Relaxed surfaces of Al2MgSiN4 (Pmn21)

Miller indices refer to the conventional cell with roughly a = 6.3 Å, b = 5.4 Å, c = 5.0 Å. A slab's termination, or an adsorbate's site, needn't be the most stable one. Unless it was free, the lattice is the bulk crystal's, which may come from another functional.

A (010) slab with C added as an adsorbate (8 Al, 1 C, 4 Mg, 16 N and 4 Si atoms, net moment 2 μB), relaxed in RPBE with the first 20 atoms held:
33
Lattice="5.0575 0 0 0 6.4138 0 0 0 23.5973" pbc="T T F"
N 2.982 3.207 5.94
Mg 5.024 3.207 5.976
N 3.299 0 6.285
Si 4.941 0 6.529
N 0.651 1.453 6.947
Al 2.579 1.679 6.86
Al 2.579 4.735 6.86
N 0.651 4.961 6.947
Al 5.056 1.627 8.801
N 3.156 1.781 8.752
N 3.156 4.632 8.752
Al 5.056 4.787 8.801
N 0.764 3.207 9.473
Mg 2.587 0 9.637
Si 2.538 3.207 9.575
N 0.437 0 9.768
N 2.965 3.207 11.33
Si 0.009 0 11.523
Mg 0.058 3.207 11.46
N 3.293 0 11.624
Al 2.555 1.594 12.346
Al 2.554 4.82 12.346
N 0.645 1.408 12.362
N 0.645 5.004 12.357
Al 0.023 1.671 14.139
Al 0.023 4.751 14.136
N 3.192 1.741 14.154
N 3.191 4.678 14.154
N 0.817 3.21 14.768
Si 2.537 3.209 14.93
Mg 2.722 0.002 15.327
N 0.544 6.41 15.263
C 4.797 0.021 16.284

A (010) slab with C added as an adsorbate (8 Al, 1 C, 4 Mg, 16 N and 4 Si atoms), relaxed in RPBE with the first 20 atoms held:
33
Lattice="5.0575 0 0 0 6.4138 0 0 0 23.5973" pbc="T T F"
N 2.982 3.207 5.94
Mg 5.024 3.207 5.976
N 3.299 0 6.285
Si 4.941 0 6.529
N 0.651 1.453 6.947
Al 2.579 1.679 6.86
Al 2.579 4.735 6.86
N 0.651 4.961 6.947
Al 5.056 1.627 8.801
N 3.156 1.781 8.752
N 3.156 4.632 8.752
Al 5.056 4.787 8.801
N 0.764 3.207 9.473
Mg 2.587 0 9.637
Si 2.538 3.207 9.575
N 0.437 0 9.768
N 2.965 3.207 11.33
Si 0.009 0 11.523
Mg 0.058 3.207 11.46
N 3.293 0 11.624
N 0.653 1.402 12.367
Al 2.564 1.6 12.368
Al 2.564 4.814 12.367
N 0.653 5.012 12.366
Al 5.055 1.777 14.09
Al 5.056 4.637 14.09
N 3.198 1.749 14.164
N 3.198 4.664 14.163
N 0.844 3.207 14.77
Si 2.566 3.208 15.158
Mg 3.067 6.413 15.295
N 0.252 6.412 15.36
C 1.088 0.001 16.241

A (010) slab (8 Al, 4 Mg, 16 N and 4 Si atoms), relaxed in RPBE with the first 20 atoms held:
32
Lattice="5.0575 0 0 0 6.4138 0 0 0 23.5973" pbc="T T F"
N 2.982 3.207 5.94
Mg 5.024 3.207 5.976
N 3.299 0 6.285
Si 4.941 0 6.529
N 0.651 1.453 6.947
Al 2.579 1.679 6.86
Al 2.579 4.735 6.86
N 0.651 4.961 6.947
Al 5.056 1.627 8.801
N 3.156 1.781 8.752
N 3.156 4.632 8.752
Al 5.056 4.787 8.801
N 0.764 3.207 9.473
Mg 2.587 0 9.637
Si 2.538 3.207 9.575
N 0.437 0 9.768
N 2.965 3.207 11.33
Si 0.009 0 11.523
Mg 0.058 3.207 11.46
N 3.293 0 11.624
N 0.628 1.425 12.345
Al 2.527 1.58 12.296
Al 2.527 4.834 12.296
N 0.627 4.988 12.345
N 3.18 1.754 14.15
Al 0.05 1.528 14.237
N 3.18 4.66 14.15
Al 0.05 4.886 14.237
Si 2.413 3.207 14.569
N 0.77 3.207 14.811
Mg 2.495 0.001 15.121
N 0.452 0 15.158

A (110) slab (8 Al, 4 Mg, 16 N and 4 Si atoms), relaxed in RPBE:
32
Lattice="5.0575 0 0 0 8.3869 0 0 0 21.8498" pbc="T T F"
Mg 2.52 7.733 7.193
N 0.491 7.853 7.269
N 3.187 5.883 7.589
Al 4.96 6.181 7.695
N 0.648 2.219 8.292
Si 0.04 0.592 8.516
Al 2.444 2.276 8.471
N 3.304 0.662 8.628
N 0.77 5.194 9.01
Si 2.542 5.314 9.078
N 3.168 3.677 9.405
Al 0.016 3.524 9.49
N 0.626 0.067 10.147
Al 2.544 8.261 10.258
N 2.949 6.382 10.496
Mg 0.073 6.455 10.542
Mg 2.602 2.961 11.308
N 0.42 3.034 11.354
Al 0.016 1.155 11.592
N 3.155 0.962 11.702
N 0.639 5.74 12.445
Al 2.544 5.893 12.36
Si 0.013 4.103 12.772
N 3.299 4.222 12.84
N 0.776 0.367 13.222
Si 2.569 0.437 13.334
Al 4.973 7.14 13.378
N 3.177 7.197 13.558
Al 2.431 3.235 14.155
N 0.658 3.533 14.261
N 3.02 1.563 14.581
Mg 5.049 1.683 14.657

A (110) slab with C added as an adsorbate (8 Al, 1 C, 4 Mg, 16 N and 4 Si atoms), relaxed in RPBE with the first 16 atoms held:
33
Lattice="5.0575 0 0 0 8.3869 0 0 0 21.8498" pbc="T T F"
Mg 2.52 7.733 5.943
N 0.491 7.853 6.019
N 3.187 5.883 6.339
Al 4.96 6.181 6.445
N 0.648 2.219 7.042
Al 2.444 2.276 7.221
Si 0.04 0.592 7.266
N 3.304 0.662 7.378
N 0.77 5.194 7.76
Si 2.542 5.314 7.828
Al 0.016 3.524 8.24
N 3.168 3.677 8.155
N 0.626 0.067 8.897
Al 2.544 8.261 9.008
N 2.949 6.382 9.246
Mg 0.073 6.455 9.292
Mg 2.574 2.919 10.086
N 0.435 3.022 10.136
N 3.17 0.94 10.443
Al 0.02 1.136 10.384
Al 2.544 5.879 11.087
N 0.646 5.75 11.189
Si 4.986 4.169 11.396
N 3.249 4.209 11.501
N 0.825 0.372 12.008
Si 2.627 0.41 12.087
Al 4.993 7.156 12.131
N 3.2 7.154 12.279
N 0.124 3.624 13.125
Al 3.051 3.286 13.183
N 3.184 1.456 13.308
Mg 0.148 1.432 13.748
C 1.135 3.37 13.951

A (110) slab with C added as an adsorbate (8 Al, 1 C, 4 Mg, 16 N and 4 Si atoms), relaxed in RPBE with the first 16 atoms held:
33
Lattice="5.0575 0 0 0 8.3869 0 0 0 21.8498" pbc="T T F"
Mg 2.52 7.733 5.943
N 0.491 7.853 6.019
N 3.187 5.883 6.339
Al 4.96 6.181 6.445
N 0.648 2.219 7.042
Al 2.444 2.276 7.221
Si 0.04 0.592 7.266
N 3.304 0.662 7.378
N 0.77 5.194 7.76
Si 2.542 5.314 7.828
Al 0.016 3.524 8.24
N 3.168 3.677 8.155
N 0.626 0.067 8.897
Al 2.544 8.261 9.008
N 2.949 6.382 9.246
Mg 0.073 6.455 9.292
Mg 2.577 2.92 10.095
N 0.414 2.964 10.126
Al 0.014 1.048 10.397
N 3.156 0.939 10.469
N 0.641 5.714 11.091
Al 2.561 5.935 11.098
Si 4.985 4.15 11.324
N 3.267 4.233 11.553
N 0.818 0.272 12.045
Si 2.618 0.414 12.115
N 3.263 7.189 12.321
Al 0.05 6.902 12.438
N 0.65 3.672 12.938
Al 2.605 3.422 13.134
N 3.078 1.647 13.314
Mg 0.077 1.626 13.395
C 1.106 4.747 13.649

A (110) slab with C added as an adsorbate (8 Al, 1 C, 4 Mg, 16 N and 4 Si atoms), relaxed in RPBE with the first 16 atoms held:
33
Lattice="5.0575 0 0 0 8.3869 0 0 0 21.8498" pbc="T T F"
Mg 2.52 7.733 5.943
N 0.491 7.853 6.019
N 3.187 5.883 6.339
Al 4.96 6.181 6.445
N 0.648 2.219 7.042
Al 2.444 2.276 7.221
Si 0.04 0.592 7.266
N 3.304 0.662 7.378
N 0.77 5.194 7.76
Si 2.542 5.314 7.828
Al 0.016 3.524 8.24
N 3.168 3.677 8.155
N 0.626 0.067 8.897
Al 2.544 8.261 9.008
N 2.949 6.382 9.246
Mg 0.073 6.455 9.292
Mg 2.595 2.903 10.098
N 0.447 2.95 10.158
Al 5.048 1.025 10.417
N 3.132 0.929 10.464
N 0.669 5.724 11.116
Al 2.547 5.947 11.075
Si 5.056 4.156 11.332
N 3.315 4.255 11.48
N 0.735 0.246 12.059
Si 2.536 0.424 12.111
N 3.152 7.195 12.324
Al 4.963 6.858 12.455
N 0.598 3.695 13.147
Al 2.758 3.524 13.154
N 2.983 1.683 13.257
Mg 0.002 1.639 13.396
C 4.704 4.603 13.582

A (110) slab (8 Al, 4 Mg, 16 N and 4 Si atoms), relaxed in RPBE with the first 16 atoms held:
32
Lattice="5.0575 0 0 0 8.3869 0 0 0 21.8498" pbc="T T F"
Mg 2.52 7.733 5.943
N 0.491 7.853 6.019
N 3.187 5.883 6.339
Al 4.96 6.181 6.445
N 0.648 2.219 7.042
Al 2.444 2.276 7.221
Si 0.04 0.592 7.266
N 3.304 0.662 7.378
N 0.77 5.194 7.76
Si 2.542 5.314 7.828
Al 0.016 3.524 8.24
N 3.168 3.677 8.155
N 0.626 0.067 8.897
Al 2.544 8.261 9.008
N 2.949 6.382 9.246
Mg 0.073 6.455 9.292
Mg 2.556 2.931 10.066
N 0.433 3.018 10.104
Al 0.019 1.143 10.358
N 3.17 0.95 10.468
Al 2.528 5.871 11.093
N 0.635 5.725 11.2
Si 5.039 4.111 11.464
N 3.239 4.206 11.483
N 0.786 0.32 11.942
Si 2.582 0.386 12.067
Al 4.967 7.117 12.144
N 3.175 7.155 12.31
Al 3.402 3.152 13.01
N 0.153 3.509 13.09
N 2.827 1.49 13.405
Mg 0.767 1.69 13.512
